Relaxed structures from a DFT study of the hcp Ru(0001) / 12.3 B atoms per nm² / hcp Ru(0001) junction

They can include metastable forms and reference structures, such as a clean host or a free molecule. Learned potentials proposed many of the starting structures, and made any amorphous part.

The stack (B7Ru90), relaxed in r2SCAN under constraints:
97
Lattice="8.1127 0 0 -4.0563 7.0258 0 0 0 33" pbc="T T F"
Ru 0 1.561 6.5
Ru 2.704 1.561 6.5
Ru 5.408 1.561 6.5
Ru -1.352 3.903 6.5
Ru 1.352 3.903 6.5
Ru 4.056 3.903 6.5
Ru -2.704 6.245 6.5
Ru 0 6.245 6.5
Ru 2.704 6.245 6.5
Ru 0 0 8.631
Ru 2.704 0 8.631
Ru 5.408 0 8.631
Ru -1.352 2.342 8.631
Ru 1.352 2.342 8.631
Ru 4.056 2.342 8.631
Ru -2.704 4.684 8.631
Ru 0 4.684 8.631
Ru 2.704 4.684 8.631
Ru -0.001 1.562 10.735
Ru 1.351 3.903 10.742
Ru 0.002 6.244 10.747
Ru 2.704 6.247 10.742
Ru 2.712 1.559 10.763
Ru 5.409 1.565 10.754
Ru -1.355 3.901 10.754
Ru 4.061 3.9 10.767
Ru -2.698 6.241 10.762
Ru 0.01 0.016 12.86
Ru 5.41 0.004 12.901
Ru -1.343 2.337 12.907
Ru 1.344 2.326 12.859
Ru 4.054 2.344 12.9
Ru -0.001 4.681 12.9
Ru 2.698 4.688 12.883
Ru 5.406 4.686 12.901
Ru -1.344 7.021 12.9
Ru 0.045 1.536 15.01
Ru 2.657 1.584 15.025
Ru 1.362 3.851 14.974
Ru 4.012 3.927 15.03
Ru -2.749 6.272 15.025
Ru 2.754 6.262 14.974
Ru 5.409 1.578 15.057
Ru -1.367 3.895 15.057
Ru 0.002 6.243 15.068
B 2.62 0.047 16.487
B 5.505 0.039 16.487
B -1.256 2.287 16.487
B 3.978 2.386 16.487
B 0.015 4.581 16.487
B 5.328 4.726 16.487
B 1.69 5.269 16.487
Ru 2.66 1.583 17.949
Ru 5.41 1.577 17.917
Ru -1.365 3.894 17.917
Ru 4.014 3.926 17.945
Ru 0.004 6.243 17.906
Ru -2.747 6.271 17.949
Ru 0.047 1.535 17.963
Ru 1.364 3.85 18
Ru 2.756 6.262 17.999
Ru 0.013 0.014 20.114
Ru 5.413 0.002 20.073
Ru -1.339 2.336 20.067
Ru 1.347 2.325 20.114
Ru 4.057 2.342 20.074
Ru -2.704 4.685 20.074
Ru 0.002 4.68 20.074
Ru 2.701 4.687 20.091
Ru -1.34 7.02 20.075
Ru 0.004 1.56 22.239
Ru 2.716 1.557 22.211
Ru 5.413 1.563 22.219
Ru -1.351 3.899 22.219
Ru 1.355 3.901 22.232
Ru 4.065 3.898 22.207
Ru -2.694 6.239 22.212
Ru 0.006 6.242 22.227
Ru 2.709 6.245 22.232
Ru -1.346 2.339 24.343
Ru 1.358 2.339 24.343
Ru 4.062 2.339 24.343
Ru -2.698 4.681 24.343
Ru 0.006 4.681 24.343
Ru 2.71 4.681 24.343
Ru -4.05 7.023 24.343
Ru -1.346 7.023 24.343
Ru 1.358 7.023 24.343
Ru 0.006 1.559 26.474
Ru 2.71 1.559 26.474
Ru 5.414 1.559 26.474
Ru -1.346 3.901 26.474
Ru 1.358 3.901 26.474
Ru 4.062 3.901 26.474
Ru -2.698 6.243 26.474
Ru 0.006 6.243 26.474
Ru 2.71 6.243 26.474

The stack (B7Ru90), relaxed in r2SCAN under constraints:
97
Lattice="8.1127 0 0 -4.0563 7.0258 0 0 0 33" pbc="T T F"
Ru 0 1.561 6.5
Ru 2.704 1.561 6.5
Ru 5.408 1.561 6.5
Ru -1.352 3.903 6.5
Ru 1.352 3.903 6.5
Ru 4.056 3.903 6.5
Ru -2.704 6.245 6.5
Ru 0 6.245 6.5
Ru 2.704 6.245 6.5
Ru 0 0 8.631
Ru 2.704 0 8.631
Ru 5.408 0 8.631
Ru -1.352 2.342 8.631
Ru 1.352 2.342 8.631
Ru 4.056 2.342 8.631
Ru -2.704 4.684 8.631
Ru 0 4.684 8.631
Ru 2.704 4.684 8.631
Ru 2.702 1.558 10.741
Ru 1.354 3.902 10.742
Ru 0.002 6.244 10.741
Ru 0.003 1.558 10.75
Ru 5.412 1.558 10.756
Ru -1.35 3.902 10.766
Ru 4.057 3.905 10.756
Ru -2.703 6.246 10.751
Ru 2.704 6.243 10.759
Ru -1.349 2.337 12.887
Ru 1.355 2.346 12.901
Ru 4.064 2.344 12.855
Ru -2.704 4.686 12.887
Ru 0.017 4.692 12.861
Ru 2.695 4.678 12.889
Ru -4.055 7.024 12.892
Ru -1.346 7.023 12.901
Ru 1.344 7.018 12.889
Ru 2.67 1.539 15.01
Ru 0.004 1.573 15.002
Ru 5.42 1.563 15.031
Ru -1.366 3.89 15.013
Ru 1.325 3.867 15.033
Ru 4.067 3.905 15.03
Ru -2.687 6.234 15.003
Ru -0.042 6.233 15.033
Ru 2.687 6.231 15.053
B 1.439 0.824 16.489
B 3.972 2.287 16.489
B 5.505 3.176 16.489
B 2.669 4.624 16.489
B -0.034 4.658 16.489
B 1.286 7.017 16.489
B 4.009 6.99 16.489
Ru 5.422 1.562 17.947
Ru 1.326 3.866 17.945
Ru 4.068 3.904 17.948
Ru -0.041 6.232 17.946
Ru 2.688 6.23 17.925
Ru 2.672 1.537 17.968
Ru 0.006 1.572 17.976
Ru -1.364 3.888 17.965
Ru -2.686 6.233 17.974
Ru -1.346 2.335 20.091
Ru 1.358 2.344 20.077
Ru 4.067 2.342 20.123
Ru -2.701 4.684 20.091
Ru 0.02 4.69 20.117
Ru 2.698 4.677 20.089
Ru -4.052 7.022 20.087
Ru -1.343 7.021 20.078
Ru 1.347 7.017 20.089
Ru 0.008 1.556 22.228
Ru 2.707 1.556 22.237
Ru 5.416 1.556 22.222
Ru -1.345 3.9 22.212
Ru 1.358 3.9 22.237
Ru 4.061 3.903 22.223
Ru -2.698 6.244 22.227
Ru 0.007 6.241 22.237
Ru 2.709 6.241 22.22
Ru -1.346 2.339 24.347
Ru 1.358 2.339 24.347
Ru 4.062 2.339 24.347
Ru -2.698 4.681 24.347
Ru 0.006 4.681 24.347
Ru 2.71 4.681 24.347
Ru -4.05 7.023 24.347
Ru -1.346 7.023 24.347
Ru 1.358 7.023 24.347
Ru 0.006 1.558 26.478
Ru 2.71 1.558 26.478
Ru 5.414 1.558 26.478
Ru -1.346 3.9 26.478
Ru 1.358 3.9 26.478
Ru 4.062 3.9 26.478
Ru -2.698 6.242 26.478
Ru 0.006 6.242 26.478
Ru 2.71 6.242 26.478

The stack (B7Ru90), relaxed in r2SCAN under constraints:
97
Lattice="8.1127 0 0 -4.0563 7.0258 0 0 0 33" pbc="T T F"
Ru 0 1.561 6.5
Ru 2.704 1.561 6.5
Ru 5.408 1.561 6.5
Ru -1.352 3.903 6.5
Ru 1.352 3.903 6.5
Ru 4.056 3.903 6.5
Ru -2.704 6.245 6.5
Ru 0 6.245 6.5
Ru 2.704 6.245 6.5
Ru 0 0 8.631
Ru 2.704 0 8.631
Ru 5.408 0 8.631
Ru -1.352 2.342 8.631
Ru 1.352 2.342 8.631
Ru 4.056 2.342 8.631
Ru -2.704 4.684 8.631
Ru 0 4.684 8.631
Ru 2.704 4.684 8.631
Ru 0.004 1.558 10.75
Ru 1.351 3.904 10.741
Ru -2.705 6.245 10.74
Ru 2.702 6.246 10.742
Ru 2.702 1.559 10.75
Ru 5.409 1.558 10.773
Ru -1.348 3.9 10.758
Ru 4.053 3.902 10.75
Ru 0 6.243 10.759
Ru -1.343 2.34 12.886
Ru 1.355 2.348 12.9
Ru 4.054 2.348 12.885
Ru 0.005 4.683 12.893
Ru 2.691 4.696 12.868
Ru 5.406 4.672 12.862
Ru -1.358 7.016 12.89
Ru 1.352 7.017 12.885
Ru 4.056 7.017 12.905
Ru 0.033 1.517 15.045
Ru 2.732 1.537 14.992
Ru 5.381 1.563 15.037
Ru -1.377 3.925 15.038
Ru 4.079 3.913 15.009
Ru -2.706 6.235 14.976
Ru -0.027 6.266 15.031
Ru 2.729 6.261 15.034
Ru 1.368 3.92 15.063
B 1.462 0.597 16.493
B -1.288 2.286 16.493
B 1.444 2.371 16.493
B 5.295 3.173 16.493
B -0.037 4.739 16.493
B 2.782 4.733 16.493
B 1.335 7.011 16.493
Ru 0.033 1.517 17.941
Ru 5.381 1.563 17.95
Ru -1.377 3.925 17.948
Ru 1.368 3.92 17.924
Ru 2.732 1.537 17.995
Ru 4.079 3.913 17.978
Ru -2.706 6.235 18.01
Ru -0.028 6.266 17.955
Ru 2.729 6.261 17.952
Ru -1.343 2.34 20.1
Ru 1.355 2.348 20.086
Ru 4.054 2.348 20.101
Ru 0.005 4.683 20.093
Ru 2.69 4.696 20.118
Ru 5.406 4.672 20.124
Ru -1.359 7.017 20.096
Ru 1.352 7.017 20.102
Ru 4.056 7.018 20.082
Ru 0.003 1.558 22.236
Ru 2.702 1.559 22.236
Ru 5.409 1.559 22.213
Ru -1.348 3.901 22.228
Ru 1.351 3.904 22.245
Ru 4.053 3.902 22.236
Ru -2.706 6.246 22.246
Ru -0.001 6.243 22.227
Ru 2.702 6.246 22.244
Ru -0.001 0 24.355
Ru 2.704 0 24.355
Ru 5.408 0 24.355
Ru -1.353 2.342 24.355
Ru 1.352 2.342 24.355
Ru 4.056 2.342 24.355
Ru -2.705 4.684 24.355
Ru -0.001 4.684 24.355
Ru 2.704 4.684 24.355
Ru -0.001 1.562 26.486
Ru 2.704 1.562 26.486
Ru 5.408 1.562 26.486
Ru -1.353 3.904 26.486
Ru 1.352 3.904 26.486
Ru 4.056 3.904 26.486
Ru -2.705 6.245 26.486
Ru -0.001 6.245 26.486
Ru 2.704 6.245 26.486

The stack (B7Ru88), relaxed in r2SCAN under constraints:
95
Lattice="8.1127 0 0 -4.0563 7.0258 0 0 0 33" pbc="T T F"
Ru 0 1.561 6.5
Ru 2.704 1.561 6.5
Ru 5.408 1.561 6.5
Ru -1.352 3.903 6.5
Ru 1.352 3.903 6.5
Ru 4.056 3.903 6.5
Ru -2.704 6.245 6.5
Ru 0 6.245 6.5
Ru 2.704 6.245 6.5
Ru 0 0 8.631
Ru 2.704 0 8.631
Ru 5.408 0 8.631
Ru -1.352 2.342 8.631
Ru 1.352 2.342 8.631
Ru 4.056 2.342 8.631
Ru -2.704 4.684 8.631
Ru 0 4.684 8.631
Ru 2.704 4.684 8.631
Ru -1.352 3.904 10.736
Ru 4.05 3.902 10.745
Ru 0.006 1.555 10.75
Ru 2.706 1.563 10.751
Ru 5.404 1.559 10.751
Ru 1.358 3.896 10.751
Ru 2.7 6.243 10.779
Ru -2.706 6.253 10.758
Ru -0.003 6.256 10.756
Ru -1.34 2.328 12.842
Ru 0.013 4.694 12.839
Ru 5.397 4.695 12.838
Ru 2.69 0.025 12.918
Ru 1.366 2.329 12.916
Ru 4.043 2.341 12.921
Ru 2.7 4.689 12.915
Ru 1.353 7.024 12.906
Ru 4.045 7.005 12.919
Ru -1.333 3.955 14.877
Ru 0.016 1.558 14.999
Ru 5.438 1.613 14.988
Ru 1.299 3.926 15.005
Ru 4.1 3.937 14.996
Ru -0.027 6.205 15.002
Ru 2.723 1.606 15.126
Ru -2.698 6.205 15.067
Ru 2.68 6.229 15.144
B 4.713 0.398 16.549
B -1.148 2.65 16.481
B 2.665 3.775 16.584
B 0.665 0.326 16.733
Ru 1.057 2.381 17.334
Ru 4.389 2.511 17.326
Ru -1.345 6.984 17.328
Ru 6.738 0.717 17.418
Ru -1.789 4.487 17.355
Ru 1.274 5.43 17.414
Ru 3.964 5.417 17.419
B -0.96 2.708 18.196
B 4.543 0.546 18.275
B 2.699 3.444 18.284
Ru 2.732 1.566 19.579
Ru 1.308 3.933 19.74
Ru 4.137 3.952 19.742
Ru -2.646 6.248 19.675
Ru -0.005 6.202 19.737
Ru 2.738 6.248 19.661
Ru 0.048 1.568 19.756
Ru 5.512 1.619 19.754
Ru -1.348 3.942 19.842
Ru 1.41 0.802 21.81
Ru 4.086 0.81 21.827
Ru 2.738 3.141 21.825
Ru 4.08 5.502 21.85
Ru 6.8 0.775 21.856
Ru 0.044 3.125 21.879
Ru 5.425 3.144 21.876
Ru -1.333 5.509 21.888
Ru 1.39 5.491 21.85
Ru 0.034 1.584 23.969
Ru 2.738 1.584 23.969
Ru 5.442 1.584 23.969
Ru -1.318 3.926 23.969
Ru 1.386 3.926 23.969
Ru 4.09 3.926 23.969
Ru -2.671 6.268 23.969
Ru 0.034 6.268 23.969
Ru 2.738 6.268 23.969
Ru 1.386 0.804 26.1
Ru 4.09 0.804 26.1
Ru 6.794 0.804 26.1
Ru 0.034 3.146 26.1
Ru 2.738 3.146 26.1
Ru 5.442 3.146 26.1
Ru -1.318 5.488 26.1
Ru 1.386 5.488 26.1
Ru 4.09 5.488 26.1

The stack (B7Ru87), relaxed in r2SCAN under constraints:
94
Lattice="8.1127 0 0 -4.0563 7.0258 0 0 0 33" pbc="T T F"
Ru 0 1.561 6.5
Ru 2.704 1.561 6.5
Ru 5.408 1.561 6.5
Ru -1.352 3.903 6.5
Ru 1.352 3.903 6.5
Ru 4.056 3.903 6.5
Ru -2.704 6.245 6.5
Ru 0 6.245 6.5
Ru 2.704 6.245 6.5
Ru 0 0 8.631
Ru 2.704 0 8.631
Ru 5.408 0 8.631
Ru -1.352 2.342 8.631
Ru 1.352 2.342 8.631
Ru 4.056 2.342 8.631
Ru -2.704 4.684 8.631
Ru 0 4.684 8.631
Ru 2.704 4.684 8.631
Ru -2.706 6.24 10.733
Ru 2.705 6.241 10.75
Ru -0.001 1.568 10.755
Ru 2.704 1.566 10.75
Ru 5.409 1.571 10.755
Ru -1.352 3.896 10.768
Ru 1.352 3.894 10.768
Ru 4.056 3.897 10.769
Ru -0.001 6.24 10.752
Ru -1.368 7.01 12.841
Ru 1.356 7.02 12.844
Ru 1.349 2.349 12.948
Ru 4.063 2.341 12.917
Ru 6.753 2.349 12.923
Ru 0.002 4.675 12.889
Ru 2.706 4.674 12.888
Ru 5.408 4.684 12.906
Ru -4.044 7.013 12.85
Ru -0.01 6.261 14.94
Ru 2.717 6.255 14.941
Ru -0.023 1.525 15.035
Ru 2.717 1.513 14.996
Ru 5.407 1.54 15.01
Ru -2.708 6.226 14.964
Ru -1.39 3.853 15.082
Ru 1.36 3.874 15.098
Ru 4.092 3.861 15.092
B 1.337 1.414 16.688
B 2.904 4.987 16.657
B -0.118 5.072 16.688
Ru 1.361 6.723 17.173
Ru -1.345 6.829 17.197
Ru 4.047 6.781 17.197
Ru 2.712 2.939 17.287
Ru 0.02 3.038 17.308
Ru 5.443 2.955 17.297
B 6.788 1.341 17.665
B 4.074 1.322 17.789
B 1.461 4.689 17.794
B -1.569 4.786 17.82
Ru 5.435 1.229 19.433
Ru -2.717 5.916 19.398
Ru 0.003 5.902 19.407
Ru 2.753 5.908 19.405
Ru 0.021 1.223 19.462
Ru 2.714 1.232 19.498
Ru -1.349 3.531 19.541
Ru 4.071 3.547 19.528
Ru 1.386 3.515 19.553
Ru 1.368 0.4 21.605
Ru 4.073 0.391 21.58
Ru 6.785 0.396 21.585
Ru 5.417 2.757 21.644
Ru -1.337 5.096 21.602
Ru 1.367 5.103 21.608
Ru 4.075 5.095 21.587
Ru 0.012 2.755 21.651
Ru 2.735 2.761 21.653
Ru 0.018 1.189 23.723
Ru 2.722 1.189 23.723
Ru 5.426 1.189 23.723
Ru -1.335 3.531 23.723
Ru 1.37 3.531 23.723
Ru 4.074 3.531 23.723
Ru -2.687 5.873 23.723
Ru 0.018 5.873 23.723
Ru 2.722 5.873 23.723
Ru 1.37 0.408 25.854
Ru 4.074 0.408 25.854
Ru 6.778 0.408 25.854
Ru 0.018 2.75 25.854
Ru 2.722 2.75 25.854
Ru 5.426 2.75 25.854
Ru -1.335 5.092 25.854
Ru 1.37 5.092 25.854
Ru 4.074 5.092 25.854

The stack (B7Ru89), relaxed in r2SCAN under constraints:
96
Lattice="8.1127 0 0 -4.0563 7.0258 0 0 0 33" pbc="T T F"
Ru 0 1.561 6.5
Ru 2.704 1.561 6.5
Ru 5.408 1.561 6.5
Ru -1.352 3.903 6.5
Ru 1.352 3.903 6.5
Ru 4.056 3.903 6.5
Ru -2.704 6.245 6.5
Ru 0 6.245 6.5
Ru 2.704 6.245 6.5
Ru 0 0 8.631
Ru 2.704 0 8.631
Ru 5.408 0 8.631
Ru -1.352 2.342 8.631
Ru 1.352 2.342 8.631
Ru 4.056 2.342 8.631
Ru -2.704 4.684 8.631
Ru 0 4.684 8.631
Ru 2.704 4.684 8.631
Ru -0.005 1.559 10.749
Ru 5.413 1.559 10.749
Ru 1.35 3.907 10.748
Ru 4.058 3.907 10.748
Ru -2.707 6.241 10.749
Ru 0.003 6.241 10.749
Ru 2.704 6.244 10.743
Ru 2.704 1.561 10.752
Ru -1.352 3.902 10.781
Ru 1.385 2.323 12.85
Ru 4.023 2.323 12.85
Ru 0.011 0.006 12.91
Ru 2.704 0.039 12.851
Ru 5.397 0.006 12.91
Ru 6.76 2.333 12.894
Ru 0.007 4.688 12.893
Ru 2.704 4.672 12.91
Ru 5.401 4.688 12.893
Ru 0.074 1.585 15.006
Ru 5.334 1.584 15.006
Ru 1.369 3.824 15.006
Ru 4.039 3.825 15.006
Ru -1.352 3.902 15.015
Ru 2.704 6.245 15.023
Ru -2.645 6.297 15.006
Ru -0.06 6.298 15.006
B 0.063 0.035 16.422
B 5.345 0.035 16.422
Ru 2.705 1.559 16.367
B 6.76 2.3 16.423
B 2.704 4.61 16.421
B 0.036 4.702 16.422
B 5.372 4.702 16.423
Ru 0.061 1.58 17.843
Ru 5.346 1.579 17.843
Ru 1.366 3.841 17.843
Ru 4.041 3.84 17.843
Ru -1.352 3.903 17.842
Ru 2.704 6.245 17.827
Ru -2.657 6.288 17.843
Ru -0.047 6.288 17.843
B 2.709 1.561 18.377
Ru 0.003 0.003 19.956
Ru 2.704 0.013 20.011
Ru 5.405 0.002 19.956
Ru 1.363 2.336 20.011
Ru 4.046 2.337 20.012
Ru 6.761 2.334 19.968
Ru 0.007 4.689 19.969
Ru 2.704 4.681 19.957
Ru 5.401 4.689 19.969
Ru -0.007 1.555 22.128
Ru 2.704 1.561 22.116
Ru 5.416 1.555 22.128
Ru -1.352 3.902 22.093
Ru 1.354 3.912 22.128
Ru 4.054 3.912 22.129
Ru -2.713 6.242 22.128
Ru 0.008 6.242 22.128
Ru 2.704 6.245 22.125
Ru 0 0 24.24
Ru 2.704 0 24.24
Ru 5.408 0 24.24
Ru -1.352 2.342 24.24
Ru 1.352 2.342 24.24
Ru 4.056 2.342 24.24
Ru -2.704 4.684 24.24
Ru 0 4.684 24.24
Ru 2.704 4.684 24.24
Ru 0 1.562 26.371
Ru 2.704 1.562 26.371
Ru 5.408 1.562 26.371
Ru -1.352 3.904 26.371
Ru 1.352 3.904 26.371
Ru 4.056 3.904 26.371
Ru -2.704 6.246 26.371
Ru 0 6.246 26.371
Ru 2.704 6.246 26.371

One of the parted halves (B3Ru46), relaxed in r2SCAN with the first 18 atoms held:
49
Lattice="8.1127 0 0 -4.0563 7.0258 0 0 0 33" pbc="T T F"
Ru 0 1.561 6.5
Ru 2.704 1.561 6.5
Ru 5.408 1.561 6.5
Ru -1.352 3.903 6.5
Ru 1.352 3.903 6.5
Ru 4.056 3.903 6.5
Ru -2.704 6.245 6.5
Ru 0 6.245 6.5
Ru 2.704 6.245 6.5
Ru 0 0 8.631
Ru 2.704 0 8.631
Ru 5.408 0 8.631
Ru -1.352 2.342 8.631
Ru 1.352 2.342 8.631
Ru 4.056 2.342 8.631
Ru -2.704 4.684 8.631
Ru 0 4.684 8.631
Ru 2.704 4.684 8.631
Ru 0 1.563 10.737
Ru -1.349 3.901 10.739
Ru 1.35 3.901 10.739
Ru 2.704 1.561 10.755
Ru 5.409 1.561 10.754
Ru 4.057 3.902 10.772
Ru -2.704 6.246 10.772
Ru 0 6.243 10.754
Ru 2.704 6.246 10.772
Ru 0.001 0.015 12.887
Ru 2.706 -0.001 12.909
Ru 5.409 0 12.909
Ru -1.342 2.347 12.919
Ru 1.343 2.347 12.918
Ru 4.057 2.344 12.909
Ru -2.692 4.676 12.887
Ru 0.001 4.673 12.918
Ru 2.693 4.676 12.888
Ru 0.001 1.592 14.956
Ru 2.644 1.597 15.032
Ru 5.471 1.597 15.032
Ru -1.323 3.886 14.954
Ru 1.325 3.886 14.954
Ru 4.057 3.978 14.998
Ru -2.767 6.206 14.997
Ru 0.001 6.173 15.031
Ru 2.769 6.206 14.997
B 4.057 2.492 16.364
B -1.481 6.951 16.364
B 1.483 6.951 16.364
Ru 4.057 0.781 17.331

One of the parted halves (B4Ru44), relaxed in r2SCAN with the first 18 atoms held:
48
Lattice="8.1127 0 0 -4.0563 7.0258 0 0 0 33" pbc="T T F"
Ru -0.001 0 24.295
Ru 2.704 0 24.295
Ru 5.408 0 24.295
Ru -1.353 2.342 24.295
Ru 1.352 2.342 24.295
Ru 4.056 2.342 24.295
Ru -2.705 4.684 24.295
Ru -0.001 4.684 24.295
Ru 2.704 4.684 24.295
Ru -0.001 1.562 26.426
Ru 2.704 1.562 26.426
Ru 5.408 1.562 26.426
Ru -1.353 3.903 26.426
Ru 1.352 3.903 26.426
Ru 4.056 3.903 26.426
Ru -2.705 6.245 26.426
Ru -0.001 6.245 26.426
Ru 2.704 6.245 26.426
B 5.67 3.286 16.775
B -0.822 2.8 17.239
B -1.922 6.873 17.577
Ru -1.547 4.752 17.829
Ru 0.317 1.235 17.886
Ru 5.518 1.625 17.887
Ru 2.808 1.765 17.931
Ru 1.175 3.845 17.896
Ru 3.999 3.979 17.864
Ru 0.249 6.434 17.871
Ru 2.681 6.206 17.998
B -3.249 6.028 18.337
Ru -1.375 7.01 19.95
Ru 1.349 2.339 19.992
Ru -1.302 2.361 20.05
Ru 4.107 2.373 19.996
Ru -0.022 4.692 20.005
Ru 5.436 0.01 20.053
Ru 2.652 4.674 20.053
Ru 5.368 4.684 20.104
Ru 4.025 7.003 20.109
Ru 2.708 1.554 22.134
Ru 5.425 1.572 22.148
Ru -0.006 6.251 22.143
Ru 0.012 1.577 22.182
Ru -1.342 3.91 22.168
Ru 1.355 3.903 22.178
Ru 4.033 3.895 22.189
Ru 2.691 6.233 22.209
Ru -2.693 6.253 22.16

One of the parted halves (B7Ru45), relaxed in r2SCAN with the first 18 atoms held:
52
Lattice="8.1127 0 0 -4.0563 7.0258 0 0 0 33" pbc="T T F"
Ru -0.001 0 24.295
Ru 2.704 0 24.295
Ru 5.408 0 24.295
Ru -1.353 2.342 24.295
Ru 1.352 2.342 24.295
Ru 4.056 2.342 24.295
Ru -2.705 4.684 24.295
Ru -0.001 4.684 24.295
Ru 2.704 4.684 24.295
Ru -0.001 1.562 26.426
Ru 2.704 1.562 26.426
Ru 5.408 1.562 26.426
Ru -1.353 3.903 26.426
Ru 1.352 3.903 26.426
Ru 4.056 3.903 26.426
Ru -2.705 6.245 26.426
Ru -0.001 6.245 26.426
Ru 2.704 6.245 26.426
B 6.945 0.462 16.26
B 5.226 3.44 16.259
B 3.919 0.7 16.397
B 3.95 2.387 16.365
B -2.876 5.076 16.447
B -3.803 6.68 16.449
B 1.339 6.909 16.364
Ru 5.551 1.643 17.67
Ru 0.065 1.504 17.836
Ru -1.37 3.985 17.835
Ru 2.705 1.584 17.886
Ru 3.972 3.915 17.926
Ru 0.019 6.233 17.886
Ru 2.672 6.166 17.927
Ru 1.312 3.88 17.988
Ru -2.638 6.281 18.058
Ru 5.408 0.014 20.026
Ru 1.338 2.346 20.046
Ru 4.068 2.335 20.027
Ru 6.754 2.34 19.954
Ru -0.003 4.669 20.045
Ru 2.75 0.026 20.066
Ru 8.093 0.019 20.056
Ru 2.68 4.67 20.078
Ru 5.415 4.659 20.056
Ru -0.008 1.569 22.169
Ru 2.705 1.568 22.177
Ru 5.419 1.568 22.171
Ru -1.35 3.894 22.168
Ru 1.346 3.9 22.191
Ru 4.056 3.904 22.177
Ru -2.698 6.249 22.166
Ru 0.005 6.243 22.177
Ru 2.704 6.246 22.178

One of the parted halves (Ru36), relaxed in r2SCAN with the first 18 atoms held:
36
Lattice="8.1127 0 0 -4.0563 7.0258 0 0 0 33" pbc="T T F"
Ru 0 1.561 6.5
Ru 2.704 1.561 6.5
Ru 5.408 1.561 6.5
Ru -1.352 3.903 6.5
Ru 1.352 3.903 6.5
Ru 4.056 3.903 6.5
Ru -2.704 6.245 6.5
Ru 0 6.245 6.5
Ru 2.704 6.245 6.5
Ru 0 0 8.631
Ru 2.704 0 8.631
Ru 5.408 0 8.631
Ru -1.352 2.342 8.631
Ru 1.352 2.342 8.631
Ru 4.056 2.342 8.631
Ru -2.704 4.684 8.631
Ru 0 4.684 8.631
Ru 2.704 4.684 8.631
Ru 0 1.558 10.763
Ru 2.705 1.557 10.763
Ru 5.408 1.558 10.763
Ru -1.352 3.899 10.763
Ru 1.353 3.899 10.763
Ru 4.056 3.899 10.763
Ru -2.704 6.241 10.763
Ru 0 6.241 10.763
Ru 2.704 6.24 10.764
Ru -1.351 2.34 12.814
Ru 1.352 2.338 12.812
Ru 4.056 2.339 12.814
Ru 0 4.681 12.813
Ru 2.705 4.68 12.812
Ru 5.408 4.681 12.813
Ru -1.352 7.022 12.813
Ru 1.352 7.023 12.813
Ru 4.056 7.022 12.814

One of the parted halves (B7Ru54), relaxed in r2SCAN with the first 18 atoms held:
61
Lattice="8.1127 0 0 -4.0563 7.0258 0 0 0 33" pbc="T T F"
Ru -0.001 0 24.295
Ru 2.704 0 24.295
Ru 5.408 0 24.295
Ru -1.353 2.342 24.295
Ru 1.352 2.342 24.295
Ru 4.056 2.342 24.295
Ru -2.705 4.684 24.295
Ru -0.001 4.684 24.295
Ru 2.704 4.684 24.295
Ru -0.001 1.562 26.426
Ru 2.704 1.562 26.426
Ru 5.408 1.562 26.426
Ru -1.353 3.903 26.426
Ru 1.352 3.903 26.426
Ru 4.056 3.903 26.426
Ru -2.705 6.245 26.426
Ru -0.001 6.245 26.426
Ru 2.704 6.245 26.426
Ru 2.703 1.512 15.114
Ru -0.035 1.58 15.13
Ru 5.442 1.579 15.127
Ru -1.352 3.862 15.13
Ru 1.338 3.898 15.096
Ru 4.069 3.898 15.095
Ru -2.662 6.27 15.114
Ru -0.043 6.269 15.112
Ru 2.704 6.259 15.095
B 2.705 4.682 16.439
B 0.031 0.021 16.459
B 5.376 0.021 16.457
B 1.347 2.302 16.459
B 4.061 2.301 16.457
B -2.669 4.698 16.458
B -0.036 4.699 16.458
Ru 2.704 1.518 17.907
Ru -0.033 1.58 17.922
Ru 5.441 1.58 17.922
Ru -1.352 3.868 17.922
Ru 1.344 3.899 17.908
Ru 4.064 3.899 17.908
Ru -2.664 6.268 17.907
Ru -0.041 6.268 17.907
Ru 2.704 6.254 17.908
Ru 0.005 0.001 20.037
Ru 2.704 0.002 20.022
Ru 5.403 0.001 20.037
Ru -1.353 2.344 20.036
Ru 1.354 2.34 20.037
Ru 4.053 2.34 20.037
Ru -2.703 4.691 20.037
Ru -0.002 4.691 20.037
Ru 2.704 4.685 20.027
Ru 0.001 1.562 22.168
Ru 2.704 1.562 22.174
Ru 5.407 1.562 22.168
Ru -1.353 3.906 22.167
Ru 1.352 3.904 22.17
Ru 4.056 3.904 22.17
Ru -2.705 6.247 22.174
Ru 0 6.247 22.174
Ru 2.704 6.246 22.169

One of the parted halves (B7Ru45), relaxed in r2SCAN with the first 18 atoms held:
52
Lattice="8.1127 0 0 -4.0563 7.0258 0 0 0 33" pbc="T T F"
Ru -0.001 0 24.295
Ru 2.704 0 24.295
Ru 5.408 0 24.295
Ru -1.353 2.342 24.295
Ru 1.352 2.342 24.295
Ru 4.056 2.342 24.295
Ru -2.705 4.684 24.295
Ru -0.001 4.684 24.295
Ru 2.704 4.684 24.295
Ru -0.001 1.562 26.426
Ru 2.704 1.562 26.426
Ru 5.408 1.562 26.426
Ru -1.353 3.903 26.426
Ru 1.352 3.903 26.426
Ru 4.056 3.903 26.426
Ru -2.705 6.245 26.426
Ru -0.001 6.245 26.426
Ru 2.704 6.245 26.426
B 4.055 0.902 16.211
B -0.001 4.541 16.393
B -1.475 5.343 16.378
B 1.473 5.343 16.378
B -1.438 7.017 16.377
B 1.436 7.018 16.377
B 4.055 2.551 16.611
Ru 2.635 1.587 17.848
Ru 5.476 1.587 17.848
Ru -1.342 3.875 17.922
Ru 1.34 3.875 17.922
Ru 4.055 4.006 17.895
Ru -2.732 6.247 17.889
Ru -0.001 6.239 17.912
Ru 2.73 6.247 17.889
Ru -0.001 1.55 17.98
Ru 2.705 0.015 20.031
Ru 5.406 0.016 20.03
Ru 1.347 2.319 20.037
Ru 6.764 2.319 20.037
Ru 4.055 2.365 20.022
Ru -2.703 4.683 20.037
Ru -0.001 4.672 20.037
Ru 2.702 4.683 20.037
Ru -0.001 0.016 20.054
Ru -0.001 1.558 22.205
Ru 2.706 1.564 22.173
Ru 5.405 1.564 22.173
Ru -1.354 3.896 22.185
Ru 1.353 3.896 22.185
Ru 4.056 3.905 22.161
Ru -2.702 6.242 22.162
Ru -0.001 6.244 22.175
Ru 2.7 6.242 22.162
